Relaxed structures from a DFT study of the gas-phase ligand exchange IrCl(CO)3 + Zn(C2H5)2 → Ir(C2H5)(CO)3 + Zn(C2H5)Cl

They can include metastable forms and fragments. Learned potentials proposed many of the starting structures.

A free molecule (5 C, 5 H, 1 Ir and 3 O atoms, singlet), relaxed in ωB97X-D3(BJ):
14
pbc="F F F"
Ir 0.352 0.546 0.871
C 0.267 -0.236 -1.129
H 0.295 0.563 -1.887
H 1.149 -0.863 -1.343
C -1.014 -1.063 -1.309
H -1.05 -1.928 -0.625
H -1.92 -0.466 -1.116
H -1.098 -1.458 -2.337
C 0.29 1.194 2.675
O 0.226 1.572 3.751
C 1.083 -1.183 1.325
O 1.569 -2.189 1.53
C -0.002 2.257 0.06
O -0.147 3.253 -0.469

The products' complex (7 C, 1 Cl, 10 H, 1 Ir, 3 O and 1 Zn atoms, singlet), relaxed in ωB97X-D3(BJ):
23
pbc="F F F"
Ir -0.731 -0.409 0.752
C -0.379 0.612 2.354
O -0.162 1.222 3.291
C -0.58 -2.162 1.624
O -0.596 -3.187 2.099
C -1.069 1.118 -0.367
O -1.312 1.978 -1.065
Cl 2.379 -2.268 0.611
Zn 1.811 -0.262 0.04
C 2.187 1.544 -0.647
H 1.573 1.72 -1.547
H 3.234 1.537 -0.996
C 1.985 2.676 0.368
H 2.232 3.664 -0.058
H 2.617 2.544 1.262
H 0.943 2.74 0.725
C -1.132 -1.552 -1.02
H -0.85 -0.995 -1.928
H -0.504 -2.457 -1.028
C -2.616 -1.937 -1.099
H -2.933 -2.546 -0.236
H -2.827 -2.528 -2.007
H -3.273 -1.053 -1.126
